Relaxed point defects in SnCa3Se4 (R-3m)

Each is one defect in a periodic cell, named by the atoms that it adds and removes. Nearby atoms may have rearranged, and its site needn't be the most stable one. Unless it was free, the lattice is the bulk crystal's, which may come from another functional.

One interstitial Sn atom (Ca21Se28Sn8, charge +3, atomic moments summing to 0.7 μB), relaxed in r2SCAN+rVV10:
57
Lattice="-10.4814 -3.6309 0 -8.3851 7.2617 0 -2.0963 -1.2103 -13.8052" pbc="T T T"
Sn -10.437 -1.334 -13.726
Sn -2.243 -1.195 -13.719
Sn -14.584 -1.101 -13.725
Sn -14.738 3.606 -13.269
Se -18.916 1.227 -12.057
Se -12.595 -2.409 -12.013
Se -10.469 1.18 -12.044
Se -6.293 1.222 -12.042
Se -8.421 -2.414 -11.853
Se -12.556 4.839 -11.913
Se -14.662 1.189 -11.847
Ca -10.511 -3.643 -10.221
Ca -16.799 0.023 -10.235
Ca -12.555 -0.012 -10.218
Ca -8.354 0 -10.22
Ca -4.201 0.005 -10.237
Ca -10.506 3.592 -10.227
Ca -14.674 3.628 -10.011
Se -14.686 -1.204 -8.611
Se -10.467 -1.209 -8.593
Se -16.806 2.408 -8.552
Se -8.387 2.42 -8.611
Se -10.494 6.034 -8.604
Se -6.279 -1.183 -8.548
Se -12.552 2.401 -8.545
Ca -12.585 -2.425 -6.918
Ca -8.39 -2.411 -6.881
Ca -14.676 1.194 -6.886
Ca -10.469 1.205 -6.889
Ca -6.286 1.224 -6.898
Ca -12.563 4.848 -6.86
Ca -8.409 4.838 -6.897
Se -10.481 -3.614 -5.197
Se -12.57 -0.019 -5.195
Se -8.393 0.01 -5.183
Se -4.191 0.024 -5.203
Se -14.682 3.621 -5.209
Se -10.466 3.626 -5.193
Se -6.299 3.631 -5.21
Ca -10.479 -1.207 -3.561
Ca -6.315 -1.199 -3.577
Ca -16.771 2.411 -3.594
Ca -12.567 2.383 -3.577
Ca -8.371 2.436 -3.575
Ca -4.207 2.436 -3.587
Ca -10.444 6.092 -3.571
Se -12.559 4.846 -2.109
Se -8.417 -2.482 -1.789
Se -14.711 1.23 -1.795
Se -10.402 1.194 -1.775
Se -6.259 1.24 -1.788
Se -2.128 1.306 -1.775
Se -8.375 4.816 -1.784
Sn -4.185 0.489 -0.174
Sn -15.125 3.372 -0.18
Sn -10.069 3.394 -0.161
Sn -6.298 3.619 -0.002

One interstitial Sn atom (Ca21Se28Sn8, charge +1, atomic moments summing to 0.6 μB), loosely relaxed in r2SCAN+rVV10:
57
Lattice="-10.4814 -3.6309 0 -8.3851 7.2617 0 -2.0963 -1.2103 -13.8052" pbc="T T T"
Sn -2.146 -1.227 -13.763
Sn -10.459 -1.329 -13.731
Sn -14.609 -1.148 -13.688
Sn -14.672 4.326 -13.416
Se -12.607 -2.427 -11.989
Se -18.864 1.187 -12.048
Se -10.506 1.192 -12.017
Se -14.649 1.067 -11.938
Se -8.578 -2.366 -11.82
Se -12.377 4.912 -11.843
Se -6.316 1.24 -11.748
Ca -10.543 -3.668 -10.224
Ca -16.766 0.012 -10.214
Ca -12.573 -0.045 -10.239
Ca -8.418 -0.014 -10.191
Ca -4.183 -0.006 -10.193
Ca -14.668 3.594 -10.227
Ca -10.458 3.575 -10.217
Se -14.663 -1.217 -8.556
Se -10.504 -1.237 -8.559
Se -6.296 -1.249 -8.567
Se -16.774 2.409 -8.589
Se -12.586 2.387 -8.583
Se -8.384 2.407 -8.558
Se -10.475 6.01 -8.544
Ca -12.577 -2.449 -6.882
Ca -8.394 -2.444 -6.899
Ca -14.68 1.179 -6.886
Ca -10.495 1.179 -6.902
Ca -6.28 1.194 -6.895
Ca -12.593 4.809 -6.879
Ca -8.372 4.822 -6.885
Se -10.455 -3.649 -5.203
Se -12.568 -0.045 -5.196
Se -8.4 -0.007 -5.216
Se -4.198 -0.001 -5.228
Se -14.708 3.577 -5.237
Se -10.473 3.585 -5.243
Se -6.295 3.613 -5.19
Ca -6.311 -1.254 -3.594
Ca -12.59 2.345 -3.575
Ca -8.424 2.43 -3.556
Ca -4.198 2.403 -3.56
Ca -10.446 6.021 -3.604
Ca -10.429 -1.227 -3.535
Ca -16.773 2.4 -3.521
Se -12.557 4.784 -2.215
Se -6.413 1.154 -1.911
Se -1.989 1.15 -1.928
Se -8.346 -2.475 -1.774
Se -14.705 1.208 -1.785
Se -8.379 4.789 -1.755
Se -10.496 1.19 -1.749
Sn -4.19 1.008 -0.306
Sn -14.817 3.435 -0.049
Sn -10.333 3.421 -0.016
Sn -6.366 3.665 -0.001

Se in place of one Ca atom (Ca20Se29Sn7, charge +2), loosely relaxed in r2SCAN+rVV10:
56
Lattice="-10.4814 -3.6309 0 -8.3851 7.2617 0 -2.0963 -1.2103 -13.8052" pbc="T T T"
Sn -12.567 -4.791 -13.737
Sn -6.336 -1.211 -13.739
Sn -12.544 2.372 -13.731
Se -14.681 1.066 -12.121
Se -18.759 1.268 -12.103
Se -6.412 1.296 -12.107
Se -8.368 -2.451 -12.028
Se -12.614 -2.426 -12.029
Se -10.468 1.239 -12.027
Se -12.586 4.84 -12.012
Ca -10.476 -3.614 -10.285
Ca -16.772 0.003 -10.268
Ca -12.567 -0.02 -10.283
Ca -8.408 -0.007 -10.281
Ca -4.208 0 -10.291
Ca -14.668 3.618 -10.288
Ca -10.475 3.645 -10.294
Se -14.675 -1.217 -8.614
Se -10.482 -1.214 -8.594
Se -6.293 -1.209 -8.624
Se -16.764 2.421 -8.614
Se -12.567 2.42 -8.624
Se -8.392 2.431 -8.611
Se -10.478 6.059 -8.634
Ca -12.577 -2.435 -6.884
Ca -8.379 -2.423 -6.903
Ca -14.667 1.211 -6.902
Ca -10.488 1.212 -6.905
Ca -6.29 1.215 -6.908
Ca -12.563 4.857 -6.892
Ca -8.396 4.855 -6.888
Se -12.572 0.004 -5.187
Se -8.388 0.008 -5.201
Se -4.153 -0.015 -5.16
Se -14.668 3.64 -5.197
Se -6.288 3.631 -5.191
Se -10.518 -3.653 -5.145
Se -10.479 3.69 -5.143
Ca -10.458 -1.221 -3.537
Ca -6.277 -1.182 -3.543
Ca -16.758 2.442 -3.543
Ca -12.563 2.416 -3.537
Ca -8.399 2.419 -3.537
Ca -4.201 2.415 -3.538
Se -10.466 6.031 -3.215
Se -2.087 1.005 -1.91
Se -12.405 4.95 -1.911
Se -8.543 4.939 -1.906
Se -8.357 -2.424 -1.78
Se -14.665 1.211 -1.764
Se -10.493 1.201 -1.77
Se -6.289 1.234 -1.773
Sn -12.544 0.023 -0.037
Sn -8.38 -0.003 -0.034
Sn -14.719 3.639 -0.031
Sn -6.27 3.601 -0.03

Se in place of one Ca atom (Ca20Se29Sn7, charge -2), relaxed in r2SCAN+rVV10:
56
Lattice="-10.4814 -3.6309 0 -8.3851 7.2617 0 -2.0963 -1.2103 -13.8052" pbc="T T T"
Sn -10.475 -1.211 -13.769
Sn -6.219 -1.199 -13.794
Se -12.555 -2.419 -12.001
Se -8.395 -2.405 -11.97
Se -10.492 1.217 -11.99
Se -12.561 4.844 -11.957
Se -18.928 1.158 -11.944
Se -6.232 1.207 -11.941
Se -14.676 1.278 -11.941
Ca -10.485 -3.675 -10.316
Ca -16.772 0.009 -10.298
Ca -12.6 0.001 -10.324
Ca -8.391 0.033 -10.341
Ca -4.171 0.024 -10.3
Ca -14.698 3.646 -10.289
Ca -10.504 3.624 -10.283
Se -10.502 -1.267 -8.658
Se -14.659 -1.194 -8.592
Se -6.323 -1.153 -8.638
Se -16.791 2.407 -8.578
Se -12.59 2.417 -8.584
Se -8.417 2.451 -8.614
Se -10.495 6.059 -8.611
Ca -10.492 1.055 -7.005
Ca -12.674 4.898 -6.982
Ca -8.365 -2.403 -6.914
Ca -14.684 1.205 -6.877
Ca -6.368 1.3 -6.927
Ca -12.579 -2.485 -6.797
Ca -8.495 4.918 -6.743
Se -10.349 -3.512 -5.222
Se -12.565 0.024 -5.194
Se -8.349 -0.005 -5.191
Se -4.37 0.26 -5.24
Se -10.14 3.119 -5.173
Se -14.672 3.632 -5.22
Se -6.272 3.681 -5.165
Se -11.133 5.328 -4.763
Ca -10.462 -1.205 -3.505
Ca -6.168 -1.219 -3.519
Ca -16.798 2.47 -3.502
Ca -4.136 2.481 -3.457
Ca -12.468 2.588 -3.543
Ca -8.2 2.357 -3.344
Se -8.356 -2.378 -1.807
Se -10.453 1.225 -1.776
Se -14.625 1.284 -1.843
Se -6.173 1.161 -1.746
Se -2.069 1.288 -1.736
Se -8.302 4.807 -1.727
Se -12.658 4.815 -1.606
Sn -12.579 -0.061 -0.072
Sn -8.374 7.234 -0.054
Sn -14.604 3.661 -0.011
Sn -10.498 3.653 -0.01
Sn -6.306 3.728 -0.026

Se in place of one Ca atom (Ca20Se29Sn7, charge -4), loosely relaxed in r2SCAN+rVV10:
56
Lattice="-10.4814 -3.6309 0 -8.3851 7.2617 0 -2.0963 -1.2103 -13.8052" pbc="T T T"
Sn -10.476 -1.2 -13.7
Sn -14.645 -0.977 -13.708
Sn -16.999 2.34 -13.74
Sn -8.188 2.275 -13.693
Se -8.463 -2.413 -11.991
Se -12.545 -2.349 -11.996
Se -10.442 1.15 -11.991
Se -12.566 4.832 -11.966
Se -14.78 1.396 -11.87
Se -8.469 4.642 -11.85
Se -6.075 1.214 -11.846
Ca -10.509 -3.691 -10.369
Ca -8.325 0.005 -10.357
Ca -12.614 0.05 -10.364
Ca -16.759 -0.003 -10.281
Ca -4.096 -0.033 -10.328
Ca -10.545 3.566 -10.323
Ca -14.697 3.723 -10.335
Se -14.623 -1.207 -8.581
Se -10.492 -1.217 -8.645
Se -6.257 -1.202 -8.593
Se -16.792 2.434 -8.589
Se -12.609 2.437 -8.594
Se -8.391 2.403 -8.58
Se -10.467 6.025 -8.584
Ca -12.566 -2.465 -6.855
Ca -8.399 -2.415 -6.943
Ca -14.68 1.216 -6.945
Ca -10.494 1.201 -6.943
Ca -6.274 1.214 -6.936
Ca -12.529 4.862 -6.835
Ca -8.426 4.863 -6.847
Se -10.425 -3.587 -5.258
Se -12.603 0.01 -5.258
Se -8.391 0.002 -5.273
Se -4.25 0.035 -5.253
Se -10.476 3.549 -5.254
Se -14.671 3.613 -5.262
Se -6.277 3.648 -5.263
Ca -10.505 -1.179 -3.565
Ca -6.31 -1.227 -3.573
Ca -8.357 2.409 -3.563
Ca -16.783 2.43 -3.541
Ca -12.571 2.435 -3.526
Ca -4.202 2.422 -3.534
Se -10.459 6.05 -2.235
Se -8.496 -2.42 -1.939
Se -6.236 1.116 -1.917
Se -10.431 1.299 -1.9
Se -14.673 1.23 -1.834
Se -12.579 -1.759 -1.672
Se -7.81 4.481 -1.662
Se -13.154 4.56 -1.671
Sn -3.931 -0.17 -0.507
Sn -10.428 3.938 -0.482
Sn -8.651 7.131 -0.524

Se in place of one Ca atom (Ca20Se29Sn7, charge -3, atomic moments summing to 0.7 μB), relaxed in r2SCAN+rVV10:
56
Lattice="-10.4814 -3.6309 0 -8.3851 7.2617 0 -2.0963 -1.2103 -13.8052" pbc="T T T"
Sn -14.632 -1.022 -13.772
Sn -10.473 -1.218 -13.737
Sn -16.961 2.33 -13.704
Sn -8.176 2.285 -13.744
Se -12.556 -2.37 -12.023
Se -8.453 -2.431 -12.006
Se -10.413 1.171 -12.008
Se -12.561 4.839 -11.97
Se -18.931 1.079 -11.92
Se -6.124 1.197 -11.906
Se -14.769 1.386 -11.907
Ca -10.51 -3.662 -10.352
Ca -12.6 0.042 -10.371
Ca -16.76 0 -10.3
Ca -8.335 -0.001 -10.346
Ca -4.118 -0.017 -10.325
Ca -10.517 3.587 -10.321
Ca -14.697 3.71 -10.32
Se -14.63 -1.201 -8.608
Se -10.496 -1.21 -8.649
Se -6.263 -1.195 -8.6
Se -16.791 2.433 -8.604
Se -12.599 2.44 -8.616
Se -8.385 2.416 -8.604
Se -10.469 6.037 -8.6
Ca -12.571 -2.457 -6.853
Ca -8.403 -2.415 -6.938
Ca -14.679 1.222 -6.949
Ca -10.491 1.21 -6.949
Ca -6.273 1.224 -6.935
Ca -8.423 4.873 -6.854
Ca -12.53 4.872 -6.843
Se -12.6 0.025 -5.255
Se -8.391 0.01 -5.262
Se -14.667 3.626 -5.257
Se -10.475 3.557 -5.267
Se -6.28 3.658 -5.259
Se -10.432 -3.586 -5.248
Se -4.252 0.039 -5.248
Ca -10.501 -1.19 -3.567
Ca -6.313 -1.201 -3.572
Ca -16.774 2.444 -3.55
Ca -8.369 2.434 -3.569
Ca -4.202 2.428 -3.553
Ca -12.552 2.46 -3.538
Se -10.522 5.857 -2.187
Se -8.494 -2.438 -1.882
Se -6.231 1.151 -1.881
Se -10.435 1.287 -1.89
Se -14.66 1.242 -1.82
Se -12.593 -1.846 -1.707
Se -7.842 4.533 -1.656
Se -13.136 4.611 -1.649
Sn -8.668 7.12 -0.464
Sn -3.952 -0.154 -0.399
Sn -10.411 3.841 -0.33

Se in place of one Sn atom (Ca21Se29Sn6, charge +2), relaxed in r2SCAN+rVV10:
56
Lattice="-10.4814 -3.6309 0 -8.3851 7.2617 0 -2.0963 -1.2103 -13.8052" pbc="T T T"
Se -12.578 -4.838 -13.803
Sn -10.471 -1.177 -13.803
Sn -8.371 2.404 -13.802
Se -12.566 -2.654 -12.191
Se -19.077 1.318 -12.182
Se -12.407 4.953 -12.171
Se -8.354 -2.432 -12.012
Se -14.677 1.207 -11.991
Se -10.511 1.189 -12.012
Se -6.303 1.245 -12.015
Ca -10.48 -3.63 -10.298
Ca -16.753 -0.016 -10.285
Ca -12.581 0.027 -10.281
Ca -8.387 -0.001 -10.311
Ca -4.198 0.007 -10.299
Ca -14.693 3.62 -10.286
Ca -10.49 3.627 -10.296
Se -14.663 -1.208 -8.626
Se -10.495 -1.21 -8.636
Se -6.277 -1.219 -8.631
Se -16.779 2.408 -8.636
Se -12.583 2.434 -8.619
Se -8.383 2.434 -8.63
Se -10.485 6.053 -8.621
Ca -12.568 -2.425 -6.906
Ca -8.392 -2.425 -6.914
Ca -14.678 1.217 -6.896
Ca -10.481 1.213 -6.907
Ca -6.288 1.208 -6.918
Ca -8.396 4.85 -6.908
Ca -12.573 4.851 -6.899
Se -10.48 -3.629 -5.193
Se -12.581 -0.008 -5.186
Se -8.381 -0.006 -5.195
Se -4.187 0.018 -5.179
Se -14.688 3.643 -5.184
Se -10.471 3.636 -5.18
Se -6.301 3.633 -5.189
Ca -10.475 -1.202 -3.518
Ca -6.273 -1.197 -3.528
Ca -16.766 2.418 -3.515
Ca -12.578 2.426 -3.505
Ca -8.384 2.404 -3.532
Ca -4.209 2.441 -3.527
Ca -10.485 6.056 -3.515
Se -14.66 1.18 -1.799
Se -10.454 1.236 -1.804
Se -6.289 1.217 -1.822
Se -12.611 4.857 -1.802
Se -8.554 -2.525 -1.645
Se -1.893 1.111 -1.636
Se -8.399 5.072 -1.629
Sn -12.598 0.023 -0.018
Sn -4.217 -0.003 -0.006
Sn -14.647 3.643 -0.006
Sn -10.491 3.601 -0.015

Ca in place of one Se atom (Ca22Se27Sn7, charge +2), relaxed in r2SCAN+rVV10:
56
Lattice="-10.4814 -3.6309 0 -8.3851 7.2617 0 -2.0963 -1.2103 -13.8052" pbc="T T T"
Sn -6.682 -0.947 -13.467
Sn -12.584 1.937 -13.466
Sn -12.222 -4.658 -13.353
Se -8.434 -2.39 -11.968
Se -14.66 1.108 -11.964
Se -10.493 1.144 -11.961
Se -6.384 1.26 -11.966
Se -12.55 -2.375 -11.934
Se -18.763 1.281 -11.93
Ca -4.201 -0.001 -10.3
Ca -14.671 3.619 -10.302
Ca -10.474 3.652 -10.31
Ca -10.476 -3.602 -10.185
Ca -16.764 0.001 -10.211
Ca -12.568 -0.011 -10.184
Ca -8.412 -0.007 -10.201
Se -14.684 -1.233 -8.594
Se -6.275 -1.221 -8.643
Se -16.736 2.433 -8.598
Se -12.576 2.446 -8.635
Se -8.409 2.435 -8.609
Se -10.501 6.048 -8.62
Se -10.474 -1.205 -8.544
Ca -12.583 -2.412 -6.892
Ca -8.356 -2.408 -6.876
Ca -14.665 1.213 -6.87
Ca -10.487 1.21 -6.878
Ca -6.309 1.21 -6.891
Ca -12.594 4.839 -6.914
Ca -8.379 4.837 -6.904
Se -10.459 -3.626 -5.235
Se -12.571 0.001 -5.181
Se -8.386 0.009 -5.168
Se -4.215 0.017 -5.229
Se -14.67 3.639 -5.188
Se -10.492 3.614 -5.231
Se -6.294 3.623 -5.193
Ca -10.482 6.055 -3.704
Ca -10.473 -1.252 -3.508
Ca -6.265 -1.186 -3.51
Ca -16.773 2.423 -3.526
Ca -12.578 2.429 -3.524
Ca -8.415 2.445 -3.511
Ca -4.192 2.419 -3.522
Se -2.112 1.216 -1.851
Se -12.572 4.835 -1.891
Se -8.382 4.853 -1.867
Se -8.327 -2.428 -1.764
Se -14.675 1.207 -1.774
Se -10.5 1.175 -1.722
Se -6.31 1.27 -1.712
Ca -10.502 6.031 -0.349
Sn -12.654 -0.135 -0.098
Sn -14.535 3.662 -0.123
Sn -6.393 3.775 -0.104
Sn -8.407 -0.051 -0.043

Ca in place of one Se atom (Ca22Se27Sn7, charge +4), loosely relaxed in r2SCAN+rVV10:
56
Lattice="-10.4814 -3.6309 0 -8.3851 7.2617 0 -2.0963 -1.2103 -13.8052" pbc="T T T"
Sn -10.496 -1.219 -13.725
Sn -12.143 -4.607 -13.567
Sn -6.719 -0.936 -13.573
Sn -12.587 1.918 -13.581
Se -12.557 -2.427 -11.981
Se -8.402 -2.392 -11.981
Se -14.642 1.142 -11.988
Se -10.508 1.19 -11.987
Se -6.371 1.23 -11.991
Se -18.819 1.269 -11.979
Ca -10.493 -3.607 -10.2
Ca -16.768 0.005 -10.226
Ca -12.556 -0.003 -10.2
Ca -8.407 -0.023 -10.21
Ca -4.21 0.149 -10.179
Ca -14.788 3.549 -10.185
Ca -10.359 3.573 -10.181
Se -6.259 -1.231 -8.672
Se -12.575 2.46 -8.662
Se -10.526 6.036 -8.663
Se -14.68 -1.165 -8.567
Se -10.476 -1.208 -8.567
Se -16.796 2.405 -8.571
Se -8.356 2.395 -8.579
Ca -12.574 -2.403 -6.889
Ca -8.37 -2.4 -6.874
Ca -10.485 1.189 -6.873
Ca -6.296 1.206 -6.86
Ca -12.599 4.836 -6.912
Ca -8.387 4.823 -6.881
Ca -14.672 1.23 -6.842
Se -10.459 -3.623 -5.23
Se -12.567 0.011 -5.178
Se -4.214 0.014 -5.223
Se -10.495 3.597 -5.231
Se -6.292 3.615 -5.172
Se -14.69 3.652 -5.175
Se -8.384 0 -5.13
Ca -10.481 6.046 -3.749
Ca -10.496 -1.242 -3.536
Ca -6.262 -1.201 -3.524
Ca -16.775 2.406 -3.54
Ca -12.593 2.432 -3.543
Ca -8.406 2.446 -3.532
Ca -4.179 2.431 -3.539
Se -2.105 1.234 -1.863
Se -12.59 4.822 -1.889
Se -8.372 4.839 -1.867
Se -14.67 1.214 -1.765
Se -8.431 -2.445 -1.666
Se -10.484 1.242 -1.662
Se -6.256 1.195 -1.657
Ca -10.496 6.051 -0.436
Sn -12.69 -0.142 -0.084
Sn -14.475 3.615 -0.081
Sn -6.361 3.815 -0.08

Ca in place of one Se atom (Ca22Se27Sn7, charge -2), relaxed in r2SCAN+rVV10:
56
Lattice="-10.4814 -3.6309 0 -8.3851 7.2617 0 -2.0963 -1.2103 -13.8052" pbc="T T T"
Sn -11.796 0.324 -13.776
Sn -16.776 2.264 -13.744
Sn -12.391 3.135 -13.655
Sn -14.35 -1.147 -13.615
Sn -8.541 1.692 -13.512
Se -12.554 -2.688 -11.877
Se -6.09 1.058 -11.949
Se -18.786 1.249 -11.907
Se -14.7 1.189 -11.861
Se -7.976 -2.588 -11.712
Se -10.388 1.395 -11.412
Ca -10.3 -3.631 -10.323
Ca -16.719 -0.083 -10.321
Ca -12.511 -0.118 -10.338
Ca -8.222 -0.117 -10.27
Ca -4.101 0.044 -10.143
Ca -14.561 3.425 -10.095
Ca -10.207 3.717 -10.067
Se -10.37 -1.268 -8.575
Se -6.112 -1.297 -8.553
Se -14.579 -1.225 -8.549
Se -16.689 2.331 -8.522
Se -12.422 2.405 -8.532
Se -8.193 2.351 -8.503
Se -10.373 6.067 -8.542
Ca -8.291 -2.486 -6.905
Ca -12.457 -2.446 -6.884
Ca -14.556 1.186 -6.882
Ca -10.33 1.151 -6.889
Ca -8.257 4.776 -6.861
Ca -6.138 1.139 -6.821
Ca -12.457 4.813 -6.842
Se -12.437 -0.023 -5.299
Se -10.375 -3.739 -5.247
Se -8.25 -0.113 -5.25
Se -4.044 -0.045 -5.202
Se -14.61 3.61 -5.201
Se -10.376 3.616 -5.248
Se -6.139 3.604 -5.237
Ca -10.376 -1.429 -3.554
Ca -8.266 2.383 -3.556
Ca -12.555 2.477 -3.527
Ca -3.892 2.529 -3.517
Ca -10.396 6.019 -3.509
Ca -6.234 -1.301 -3.424
Ca -16.67 2.264 -3.442
Se -10.474 1.071 -2.452
Se -5.977 1.257 -2.328
Se -8.416 -2.678 -1.851
Se -1.992 1.126 -1.773
Se -14.509 1.255 -1.79
Se -8.409 4.805 -1.84
Se -12.411 4.819 -1.698
Sn -7.255 0.138 -0.159
Ca -4.208 0.052 -0.093
Sn -18.723 3.571 -0.079

Ca in place of one Se atom (Ca22Se27Sn7, charge -4), relaxed in r2SCAN+rVV10:
56
Lattice="-10.4814 -3.6309 0 -8.3851 7.2617 0 -2.0963 -1.2103 -13.8052" pbc="T T T"
Sn -10.46 5.596 -13.776
Sn -9.859 -1.457 -13.744
Sn -8.439 2.237 -13.743
Sn -6.74 -2.155 -13.557
Ca -4.688 0.115 -13.443
Sn -12.664 4.602 -12.166
Se -10.377 1.036 -12.031
Se -14.661 1.139 -11.973
Se -12.687 -2.495 -11.934
Se -8.499 4.72 -11.922
Se -6.44 1.29 -11.705
Se -8.562 -2.454 -11.332
Ca -12.556 -0.084 -10.407
Ca -10.697 -3.768 -10.259
Ca -16.792 0.03 -10.297
Ca -10.525 3.446 -10.349
Ca -14.696 3.524 -10.25
Ca -4.241 -0.054 -10.159
Ca -8.436 0.021 -10.157
Se -14.679 -1.236 -8.565
Se -12.591 2.299 -8.574
Se -10.572 -1.27 -8.524
Se -6.3 -1.271 -8.495
Se -16.806 2.332 -8.543
Se -8.41 2.404 -8.521
Se -10.533 5.923 -8.53
Ca -12.579 -2.497 -6.889
Ca -8.41 -2.483 -6.924
Ca -14.678 1.135 -6.904
Ca -10.502 1.131 -6.916
Ca -6.284 1.174 -6.906
Ca -12.605 4.729 -6.907
Ca -8.38 4.783 -6.888
Se -12.56 -0.089 -5.271
Se -4.176 -0.091 -5.302
Se -8.38 -0.031 -5.271
Se -14.687 3.549 -5.281
Se -10.477 3.544 -5.285
Se -10.43 -3.709 -5.248
Se -6.282 3.578 -5.237
Ca -6.225 -1.225 -3.57
Ca -12.555 2.276 -3.588
Ca -4.174 2.279 -3.571
Ca -10.359 -1.236 -3.501
Ca -16.692 2.363 -3.473
Ca -8.421 2.419 -3.535
Ca -10.409 5.917 -3.538
Se -1.976 1.105 -2.245
Se -12.519 4.67 -2.169
Se -8.2 -2.437 -1.965
Se -14.579 0.996 -1.986
Se -6.381 1.269 -2.022
Se -10.444 1.201 -1.862
Se -8.279 4.752 -1.897
Sn -12.394 0.577 -0.19
Sn -14.372 3.818 -0.217

Ca in place of one Se atom (Ca22Se27Sn7, charge +3, atomic moments summing to 0.3 μB), relaxed in r2SCAN+rVV10:
56
Lattice="-10.4814 -3.6309 0 -8.3851 7.2617 0 -2.0963 -1.2103 -13.8052" pbc="T T T"
Sn -10.492 -1.224 -13.766
Sn -6.734 -0.922 -13.559
Sn -12.588 1.896 -13.562
Sn -12.133 -4.609 -13.541
Se -12.544 -2.409 -11.968
Se -8.418 -2.386 -11.973
Se -14.652 1.123 -11.976
Se -10.503 1.167 -11.974
Se -6.377 1.244 -11.979
Se -18.797 1.277 -11.962
Ca -4.207 0.034 -10.252
Ca -14.696 3.605 -10.255
Ca -10.452 3.629 -10.254
Ca -10.483 -3.608 -10.189
Ca -16.769 0.002 -10.218
Ca -12.561 -0.008 -10.191
Ca -8.409 -0.012 -10.203
Se -14.681 -1.215 -8.592
Se -10.475 -1.207 -8.552
Se -6.276 -1.222 -8.637
Se -16.751 2.424 -8.594
Se -12.578 2.444 -8.629
Se -8.396 2.424 -8.601
Se -10.507 6.046 -8.624
Ca -12.58 -2.41 -6.888
Ca -8.366 -2.408 -6.874
Ca -14.669 1.217 -6.861
Ca -10.487 1.202 -6.875
Ca -6.304 1.21 -6.88
Ca -12.596 4.838 -6.907
Ca -8.379 4.835 -6.897
Se -10.46 -3.627 -5.228
Se -12.57 0.006 -5.181
Se -4.216 0.014 -5.22
Se -14.684 3.646 -5.179
Se -10.49 3.609 -5.227
Se -6.293 3.618 -5.185
Se -8.386 0.003 -5.149
Ca -10.48 6.052 -3.707
Ca -10.491 -1.247 -3.527
Ca -6.264 -1.195 -3.516
Ca -16.776 2.409 -3.535
Ca -12.589 2.434 -3.536
Ca -8.409 2.447 -3.526
Ca -4.181 2.426 -3.534
Se -12.57 4.836 -1.876
Se -8.387 4.849 -1.857
Se -14.672 1.212 -1.771
Se -2.109 1.213 -1.847
Se -8.382 -2.438 -1.71
Se -10.494 1.203 -1.702
Se -6.285 1.24 -1.698
Ca -10.496 6.043 -0.31
Sn -12.682 -0.148 -0.082
Sn -14.488 3.63 -0.085
Sn -6.377 3.801 -0.08

Ca in place of one Se atom (Ca22Se27Sn7, charge +1, atomic moments summing to 0.5 μB), loosely relaxed in r2SCAN+rVV10:
56
Lattice="-10.4814 -3.6309 0 -8.3851 7.2617 0 -2.0963 -1.2103 -13.8052" pbc="T T T"
Sn -6.662 -0.988 -13.377
Sn -12.697 2.068 -13.186
Sn -12.415 -4.716 -12.978
Se -8.453 -2.366 -11.949
Se -12.499 -2.315 -11.88
Se -14.722 1.021 -11.871
Se -10.488 1.184 -11.911
Se -6.369 1.244 -11.937
Se -18.745 1.304 -11.875
Ca -4.169 0.033 -10.285
Ca -14.695 3.567 -10.334
Ca -10.48 3.67 -10.312
Ca -16.793 -0.019 -10.17
Ca -8.416 0.012 -10.201
Ca -10.454 -3.596 -10.149
Ca -12.566 0.001 -10.146
Se -6.254 -1.236 -8.667
Se -14.683 -1.229 -8.566
Se -16.731 2.429 -8.575
Se -8.416 2.429 -8.582
Se -12.578 2.46 -8.619
Se -10.492 6.059 -8.586
Se -10.46 -1.199 -8.522
Ca -12.578 -2.412 -6.894
Ca -8.324 -2.411 -6.895
Ca -14.66 1.213 -6.881
Ca -10.486 1.217 -6.884
Ca -6.306 1.207 -6.913
Ca -12.587 4.84 -6.922
Ca -8.369 4.834 -6.913
Se -10.437 -3.633 -5.266
Se -4.216 0.02 -5.257
Se -12.571 -0.003 -5.212
Se -8.364 0.002 -5.211
Se -14.651 3.631 -5.21
Se -10.476 3.615 -5.249
Se -6.289 3.622 -5.206
Ca -10.474 6.062 -3.745
Ca -10.454 -1.274 -3.536
Ca -6.248 -1.183 -3.522
Ca -16.761 2.441 -3.534
Ca -12.545 2.416 -3.536
Ca -8.414 2.412 -3.52
Ca -4.195 2.419 -3.543
Se -2.123 1.22 -1.924
Se -12.563 4.831 -1.93
Se -8.361 4.826 -1.928
Se -8.266 -2.395 -1.833
Se -10.498 1.084 -1.849
Se -14.662 1.21 -1.793
Se -6.293 1.281 -1.706
Ca -10.462 6.041 -0.449
Sn -12.595 -0.125 -0.206
Sn -8.473 -0.047 -0.163
Sn -14.615 3.703 -0.235
Sn -6.45 3.74 -0.153
